Relaxed point defects in ScSbTe3 (Pnma)

Each is one defect in a periodic cell, named by the atoms that it adds and removes. Nearby atoms may have rearranged, and its site needn't be the most stable one. Unless it was free, the lattice is the bulk crystal's, which may come from another functional.

One interstitial H atom (HSb12Sc12Te36, charge +1), loosely relaxed in r2SCAN:
61
Lattice="10.6314 0 0 0 12.6316 0 0 0 15.0956" pbc="T T T"
Te 7.144 1.059 0.403
Te 7.106 5.305 0.432
Te 7.1 9.44 0.431
Sc 1.584 5.253 0.518
Sc 1.589 9.467 0.527
Sc 1.732 1.042 0.639
Te 0.038 3.11 1.718
Te 0.046 11.602 1.74
Te 0.052 7.357 1.78
Sb 4.824 3.195 2.137
Sb 4.75 7.374 2.133
Sb 4.831 11.563 2.13
Te 3.045 5.253 3.103
Te 3.062 9.488 3.109
Te 3.168 1.056 3.158
Te 8.41 1.062 4.398
Te 8.384 5.286 4.442
Te 8.38 9.455 4.432
Sb 10.087 3.191 5.443
Sb 10.093 11.568 5.399
Sb 10.103 7.382 5.471
Te 5.367 3.169 5.715
Te 5.36 11.567 5.716
Te 5.352 7.369 5.759
Te 1.943 1.057 6.835
Sc 6.929 1.05 6.957
Sc 6.907 5.263 7.007
Sc 6.912 9.482 7.007
Te 1.782 5.251 7.118
Te 1.781 9.481 7.108
Te 8.824 3.153 7.991
Te 8.834 7.372 8.031
Te 8.837 11.583 7.959
H 0.767 1.08 8.099
Sc 3.774 3.152 8.059
Sc 3.705 7.37 8.089
Sc 3.768 11.59 8.054
Te 5.306 1.057 9.314
Te 5.236 5.257 9.369
Te 5.23 9.493 9.366
Sb 0.5 5.244 9.665
Sb 0.499 9.489 9.651
Sb 0.369 1.05 10.603
Te 2.2 7.375 10.643
Te 2.29 3.166 10.667
Te 2.284 11.579 10.665
Te 7.538 3.149 11.939
Te 7.559 7.366 11.954
Te 7.548 11.575 11.953
Sb 5.845 9.453 12.947
Sb 5.834 1.039 12.964
Sb 5.847 5.261 12.953
Te 10.6 5.275 13.252
Te 10.605 9.484 13.263
Te 10.607 1.063 13.41
Sc 8.98 3.273 14.517
Sc 9.071 7.374 14.519
Sc 8.99 11.48 14.54
Te 3.528 7.364 14.635
Te 3.568 3.157 14.657
Te 3.569 11.571 14.656

One interstitial H atom (HSb12Sc12Te36, charge -1), relaxed in r2SCAN:
61
Lattice="10.6314 0 0 0 12.6316 0 0 0 15.0956" pbc="T T T"
Te 7.096 1.047 0.432
Te 7.137 9.465 0.436
Te 7.137 5.282 0.454
Sc 1.612 5.264 0.588
Sc 1.61 9.467 0.587
Sc 1.632 1.049 0.673
Te 0.047 7.359 1.822
Te 0.077 3.178 1.893
Te 0.077 11.551 1.879
Sb 4.854 3.177 2.06
Sb 4.827 7.382 2.148
Sb 4.843 11.58 2.059
Te 3.235 1.058 3.138
Te 3.135 5.256 3.125
Te 3.118 9.488 3.125
Te 8.444 1.047 4.453
Te 8.357 5.242 4.463
Te 8.405 9.486 4.453
Sb 10.156 3.154 5.444
Sb 10.088 7.368 5.376
Sb 10.186 11.614 5.478
Te 5.387 3.164 5.72
Te 5.398 11.55 5.713
Te 5.3 7.359 5.764
Te 2.001 1.043 6.65
Sc 6.876 1.046 6.975
Sc 6.846 5.266 7.019
Sc 6.856 9.449 6.994
Te 1.768 5.268 7.091
Te 1.753 9.456 7.085
Te 8.807 7.361 7.942
Sc 3.629 3.069 8.017
Te 8.804 3.155 7.991
Te 8.805 11.576 8
Sc 3.638 11.659 8.003
Sc 3.704 7.367 8.144
Te 5.249 1.05 9.329
Te 5.217 9.527 9.34
Sb 0.179 1.028 9.441
Te 5.195 5.206 9.354
Sb 0.465 5.249 9.622
Sb 0.468 9.453 9.629
Te 2.014 3.048 10.548
Te 2.028 11.666 10.539
Te 2.181 7.36 10.663
H 9.65 1.002 10.79
Te 7.609 3.167 12.014
Te 7.592 7.363 11.965
Te 7.616 11.573 11.998
Sb 5.876 1.041 12.921
Sb 5.878 5.252 12.979
Sb 5.884 9.469 12.954
Te 10.626 5.254 13.335
Te 0 9.494 13.33
Te 0.024 1.067 13.47
Sc 9.084 7.375 14.55
Te 3.521 3.153 14.637
Sc 9.095 3.153 14.62
Te 3.516 11.577 14.633
Sc 9.1 11.59 14.607
Te 3.542 7.366 14.686

One interstitial H atom (HSb12Sc12Te36, atomic moments summing to 0.6 μB), loosely relaxed in r2SCAN:
61
Lattice="10.6314 0 0 0 12.6316 0 0 0 15.0956" pbc="T T T"
Te 7.123 1.053 0.431
Te 7.131 5.283 0.439
Te 7.128 9.46 0.432
Sc 1.599 5.259 0.542
Sc 1.602 9.466 0.547
Sc 1.633 1.051 0.61
Te 0.055 3.158 1.808
Te 0.05 7.358 1.789
Te 0.059 11.567 1.805
Sb 4.826 3.181 2.114
Sb 4.799 7.378 2.13
Sb 4.825 11.573 2.111
Te 3.157 1.054 3.127
Te 3.09 5.264 3.11
Te 3.09 9.477 3.116
Te 8.439 1.061 4.428
Te 8.399 9.469 4.449
Te 8.388 5.273 4.46
Sb 10.137 11.58 5.428
Sb 10.127 3.185 5.451
Sb 10.107 7.381 5.464
Te 5.382 3.165 5.714
Te 5.382 11.57 5.714
Te 5.346 7.371 5.761
Te 1.955 1.054 6.791
Sc 6.921 1.052 6.97
Sc 6.893 5.265 7.017
Sc 6.901 9.477 7.009
Te 1.774 5.269 7.114
Te 1.771 9.468 7.108
Sc 3.734 3.132 8.042
Te 8.832 3.151 8.002
Te 8.817 7.373 8.01
Sc 3.736 11.606 8.036
Te 8.844 11.59 7.983
Sc 3.714 7.371 8.105
H 0.857 1.062 8.276
Te 5.289 1.056 9.322
Te 5.225 5.236 9.364
Te 5.232 9.51 9.359
Sb 0.495 5.259 9.67
Sb 0.498 9.475 9.665
Sb 0.16 1.047 10.135
Te 2.151 3.094 10.585
Te 2.154 11.65 10.582
Te 2.218 7.373 10.657
Te 7.564 3.153 11.978
Te 7.564 7.364 11.96
Te 7.569 11.58 11.976
Sb 5.849 1.042 12.966
Sb 5.859 5.254 12.976
Sb 5.861 9.462 12.965
Te 10.616 5.259 13.283
Te 10.621 9.491 13.284
Te 10.621 1.057 13.384
Sc 9.078 7.373 14.522
Sc 9.051 3.186 14.559
Sc 9.053 11.556 14.559
Te 3.545 3.155 14.652
Te 3.545 7.363 14.653
Te 3.541 11.581 14.653

One Sb vacancy (Sb11Sc12Te36, net moment 0.8 μB), relaxed in r2SCAN+D4:
59
Lattice="10.5724 0 0 10.5724 12.5765 0 21.1448 0 14.7761" pbc="T T T"
Te 7.107 1.018 0.47
Te 7.125 5.195 0.485
Sc 12.192 5.212 0.533
Te 17.7 9.391 0.485
Sc 12.189 1.01 0.557
Sc 12.205 9.413 0.552
Te 10.659 3.127 1.82
Te 10.665 7.314 1.803
Te 21.237 11.494 1.826
Sb 15.364 3.117 2.141
Sb 15.383 7.329 2.092
Sb 15.373 11.514 2.148
Te 13.637 1.029 3.121
Te 13.662 5.234 3.086
Te 13.661 9.407 3.103
Te 8.269 1.076 4.298
Te 18.857 5.34 4.281
Te 18.903 9.537 4.35
Sb 20.542 3.213 5.23
Sb 20.578 7.404 5.364
Sb 20.55 11.614 5.423
Te 15.874 3.18 5.607
Te 15.891 7.434 5.628
Te 26.38 11.579 5.682
Te 22.942 5.281 6.77
Sc 17.418 1.057 6.881
Sc 17.396 5.313 6.859
Sc 28 9.536 6.91
Te 22.901 9.525 7.004
Te 12.264 1.237 7.245
Te 19.269 3.246 7.798
Sc 14.315 3.197 7.941
Te 19.294 7.388 7.911
Sc 24.775 7.377 7.922
Te 29.863 11.6 7.958
Sc 24.789 11.596 8.053
Te 15.829 1.114 9.23
Sb 21.545 5.091 9.217
Te 26.317 5.276 9.219
Te 26.33 9.431 9.242
Sb 32.385 9.46 9.697
Te 22.663 2.412 9.774
Te 23.341 7.156 10.44
Te 34.169 11.366 10.666
Te 28.72 3.12 11.697
Te 28.695 7.308 11.704
Te 28.704 11.493 11.71
Sb 26.995 1.023 12.662
Sb 27.001 5.204 12.699
Sb 26.976 9.409 12.705
Te 21.171 0.993 13.003
Te 31.732 5.162 12.967
Te 31.697 9.389 13.018
Sc 30.181 7.269 14.245
Te 24.678 3.112 14.337
Sc 30.187 3.082 14.252
Te 35.256 7.311 14.308
Sc 30.181 11.516 14.269
Te 35.283 11.5 14.346

One Sc vacancy (Sb12Sc11Te36, net moment 1 μB), relaxed in r2SCAN+D4:
59
Lattice="10.5724 0 0 10.5724 12.5765 0 21.1448 0 14.7761" pbc="T T T"
Sc 12.274 5.267 0.381
Te 7.031 1.105 0.473
Te 7.154 5.336 0.545
Sc 12.283 9.406 0.543
Te 17.758 9.43 0.609
Te 10.766 2.881 1.372
Te 10.697 7.277 1.737
Sb 15.203 2.997 2.029
Te 21.355 11.433 1.975
Sb 15.301 11.508 2.039
Sb 15.311 7.228 2.209
Te 13.402 0.905 2.911
Te 13.523 5.119 3.047
Te 13.666 9.369 3.113
Te 8.344 1.036 4.293
Te 18.969 5.188 4.251
Te 18.889 9.392 4.294
Sb 20.631 11.486 5.195
Sb 20.635 7.307 5.285
Sb 20.638 3.101 5.358
Te 15.861 3.093 5.596
Te 15.885 7.318 5.587
Te 26.422 11.513 5.625
Sc 17.411 5.206 6.8
Te 12.366 1.032 6.856
Sc 17.413 1.004 6.854
Sc 27.988 9.432 6.867
Te 22.884 5.231 6.97
Te 22.887 9.425 6.964
Te 19.326 7.306 7.823
Te 29.919 11.51 7.828
Te 19.33 3.128 7.859
Sc 14.253 3.15 7.945
Sc 24.824 7.333 7.929
Sc 24.82 11.496 7.97
Te 15.776 1.031 9.196
Te 26.383 5.245 9.152
Te 26.372 9.421 9.206
Sb 21.608 1.043 9.34
Sb 21.603 9.43 9.525
Sb 21.626 5.259 9.582
Te 23.301 3.105 10.487
Te 23.369 7.352 10.491
Te 33.846 11.565 10.506
Te 28.606 3.129 11.604
Te 28.718 7.394 11.7
Te 28.821 11.632 11.822
Sb 26.918 1.04 12.669
Sb 26.96 5.253 12.81
Sb 27.064 9.532 12.832
Te 31.665 5.278 12.92
Te 31.716 9.585 13.062
Te 21.422 1.285 13.858
Sc 29.932 3.292 14.126
Te 24.81 3.258 14.163
Sc 30.186 7.399 14.193
Te 35.322 11.44 14.246
Te 35.345 7.354 14.302
Sc 40.752 11.574 14.473
